Relaxed structures from a DFT study of CH3N(CH3)CHCN(CH3)CH3 adsorbed on Co(0001)

They can include metastable forms and reference structures, such as a clean host or a free molecule. Learned potentials proposed many of the starting structures, and made any amorphous part.

A slab (C6Co64H13N2, net moment 102.9 μB), relaxed in rev-vdW-DF2 with the first 32 atoms held:
85
Lattice="9.913 0 0 -4.9565 8.5849 0 0 0 22.5" pbc="T T F"
Co 0 1.431 6
Co 2.478 1.431 6
Co 4.957 1.431 6
Co 7.435 1.431 6
Co -1.239 3.577 6
Co 1.239 3.577 6
Co 3.717 3.577 6
Co 6.196 3.577 6
Co -2.478 5.723 6
Co 0 5.723 6
Co 2.478 5.723 6
Co 4.957 5.723 6
Co -3.717 7.87 6
Co -1.239 7.87 6
Co 1.239 7.87 6
Co 3.717 7.87 6
Co 1.239 0.715 8.001
Co 3.717 0.715 8.001
Co 6.196 0.715 8.001
Co 8.674 0.715 8.001
Co 0 2.862 8.001
Co 2.478 2.862 8.001
Co 4.957 2.862 8.001
Co 7.435 2.862 8.001
Co -1.239 5.008 8.001
Co 1.239 5.008 8.001
Co 3.717 5.008 8.001
Co 6.196 5.008 8.001
Co -2.478 7.154 8.001
Co 0 7.154 8.001
Co 2.478 7.154 8.001
Co 4.957 7.154 8.001
Co 0.009 1.429 10.028
Co 7.43 1.421 10.039
Co -1.235 3.577 10.024
Co 1.256 3.563 10.042
Co 6.18 3.567 10.045
Co -2.476 5.719 10.037
Co -0.001 5.716 10.021
Co 2.483 5.718 10.018
Co 4.968 5.721 10.031
Co -3.706 7.869 10.031
Co -1.237 7.875 10.025
Co 1.244 7.881 10.038
Co 3.729 7.867 10.025
Co 2.502 1.444 10.063
Co 4.971 1.428 10.082
Co 3.72 3.551 10.078
Co 7.452 2.877 11.948
Co 1.227 5.026 11.939
Co 3.735 5.044 11.945
Co -0.006 7.122 11.939
Co 2.5 7.147 11.944
Co 1.243 0.706 11.96
Co 3.709 0.669 12.044
Co 8.697 0.708 11.96
Co -0.017 2.857 11.961
Co -1.243 5.003 11.978
Co 6.203 5.016 11.981
Co -2.477 7.151 11.976
Co 4.971 7.159 11.977
Co 6.246 0.686 12.068
Co 2.433 2.895 12.084
Co 4.953 2.897 12.107
C 4.669 1.445 13.533
C 4.246 2.7 14.048
N 5.857 0.792 14.086
N 2.805 2.973 14.142
H -0.125 7.527 14.243
H 3.167 5.064 14.259
H 6.974 2.568 14.406
H 2.256 0.959 14.514
H 1.519 4.547 14.731
H 4.818 3.217 14.833
C 2.586 4.286 14.783
C 0.59 8.135 14.82
C 6.758 1.616 14.915
C 2.089 1.952 14.949
H 1.013 2.179 14.928
H 7.702 1.069 15.046
H 1.518 7.566 14.973
H 2.909 4.25 15.843
H 0.133 8.379 15.8
H 6.309 1.816 15.907
H 2.458 1.972 15.994

A slab (C6Co64H13N2, net moment 103.1 μB), relaxed in rev-vdW-DF2 with the first 32 atoms held:
85
Lattice="9.913 0 0 -4.9565 8.5849 0 0 0 22.5" pbc="T T F"
Co 0 1.431 6
Co 2.478 1.431 6
Co 4.957 1.431 6
Co 7.435 1.431 6
Co -1.239 3.577 6
Co 1.239 3.577 6
Co 3.717 3.577 6
Co 6.196 3.577 6
Co -2.478 5.723 6
Co 0 5.723 6
Co 2.478 5.723 6
Co 4.957 5.723 6
Co -3.717 7.87 6
Co -1.239 7.87 6
Co 1.239 7.87 6
Co 3.717 7.87 6
Co 1.239 0.715 8.001
Co 3.717 0.715 8.001
Co 6.196 0.715 8.001
Co 8.674 0.715 8.001
Co 0 2.862 8.001
Co 2.478 2.862 8.001
Co 4.957 2.862 8.001
Co 7.435 2.862 8.001
Co -1.239 5.008 8.001
Co 1.239 5.008 8.001
Co 3.717 5.008 8.001
Co 6.196 5.008 8.001
Co -2.478 7.154 8.001
Co 0 7.154 8.001
Co 2.478 7.154 8.001
Co 4.957 7.154 8.001
Co 0.022 1.423 10.035
Co 4.95 1.427 10.024
Co 7.43 1.432 10.013
Co -1.233 3.574 10.027
Co 1.246 3.58 10.034
Co 3.709 3.565 10.032
Co 6.197 3.568 10.02
Co -2.472 5.74 10.04
Co 0.008 5.721 10.031
Co 4.958 5.712 10.008
Co -1.241 7.862 10.045
Co 2.455 1.413 10.059
Co 2.486 5.746 10.062
Co -3.703 7.866 10.074
Co 1.265 7.857 10.056
Co 3.729 7.853 10.055
Co 8.649 0.779 11.91
Co 6.211 4.965 11.931
Co 3.721 0.732 11.955
Co 6.164 0.74 11.952
Co 2.456 2.838 11.984
Co 0.012 2.885 11.975
Co 4.948 2.864 11.976
Co 7.434 2.874 11.958
Co -1.219 5.002 11.962
Co 1.254 5.016 11.975
Co 3.713 4.969 11.957
Co 4.968 7.047 11.995
Co 0.028 7.148 11.964
Co 1.137 0.699 12.13
Co -2.424 7.156 12.085
Co 2.509 7.231 12.134
C -4.169 7.95 13.605
C 4.613 7.158 13.995
N -2.857 7.459 14.095
H 8.642 1.083 14.194
N 3.214 7.587 14.158
H 2.809 0.865 14.265
H 6.61 5.391 14.387
H 2.584 5.612 14.6
H 4.79 6.268 14.605
C 8.056 0.346 14.769
H 7.002 0.655 14.77
C -2.123 8.509 14.835
C -2.816 6.227 14.912
C 2.494 6.623 15.021
H 1.43 6.896 15.044
H -1.079 8.19 14.973
H -1.762 5.955 15.056
H 2.358 0.094 15.821
H 8.453 0.32 15.803
H -3.293 6.389 15.898
H 2.91 6.644 16.048
